Computed properties of KGaSiSeS3 (P1)

KGaSiSeS3 was modelled from NaGaGeS4 (I-4; itself a constructed crystal) by replacing 25% of the S by Se in an ordered pattern, then replacing Na by K, then replacing Ge by Si.

Our DFT code relaxed the cell in HSE06, with our DFT code's soft PAW datasets, plane waves to 420 eV, Gaussian smearing of 0.02 eV, and energies, forces and stresses corrected to twice the k-points along each axis by r2SCAN's change. A copy was also relaxed with r2SCAN (our DFT code) and the machine-learned potential SevenNet-l3i5.

Computing times, on virtual CPUs of a shared AMD EPYC server
Method | k-points | One run
HSE06 (our DFT code) | 3×3×3 | 67 s on 1 CPU
r2SCAN (our DFT code) | 5×5×6 | 2.2 min on 1 CPU
mBJ (VASP) | 5×5×6 | not given
HLE17 (VASP) | 5×5×6 | not given
HSEsol (our DFT code) | 3×3×3 | 72 s on 1 CPU
SevenNet-l3i5 | n/a | under 1 s on 1 CPU
One run is the wall time to compute the 7-atom cell from scratch, at fixed geometry with those k-points, plus any analysis of its bands, orbitals and charges, which differs between methods. Semilocal runs correct the energies, forces and stresses of HSE06 (our DFT code) and HSEsol (our DFT code) for a coarse k-mesh, and a single run's time leaves them out.

The formation energy's elemental references include the S8 molecule. The HSE06 k-mesh is coarse, which can put its gap about 0.05 eV off.

Band gap (eV): HSE06 gives 4.14, r2SCAN gives 3.58
Formation energy (eV/atom): HSE06 gives −0.914, r2SCAN gives −0.965, SevenNet-l3i5 gives −0.827
Volume per atom (Å³): HSE06 gives 27.47, r2SCAN gives 27.09, SevenNet-l3i5 gives 28.21
Bulk modulus (GPa): SevenNet-l3i5 gives 23

In HSE06 the gap is indirect.

At 0 K, HSE06 finds no imaginary vibration at the zone centre.

data_KGaSiSeS3
_symmetry_space_group_name_H-M 'P1'
_symmetry_Int_Tables_number 1
_cell_length_a 6.333
_cell_length_b 6.351
_cell_length_c 6.487
_cell_angle_alpha 116.84
_cell_angle_beta 93.67
_cell_angle_gamma 118.08
loop_
_atom_site_label
_atom_site_fract_x
_atom_site_fract_y
_atom_site_fract_z
K1 0.0012 0.9841 0.0103
Se1 0.1878 0.5858 0.1074
S1 0.3904 0.9056 0.7924
S2 0.5195 0.414 0.607
S3 0.8967 0.1028 0.4882
Ga1 0.5027 0.0076 0.5035
Si1 0.2517 0.5002 0.7412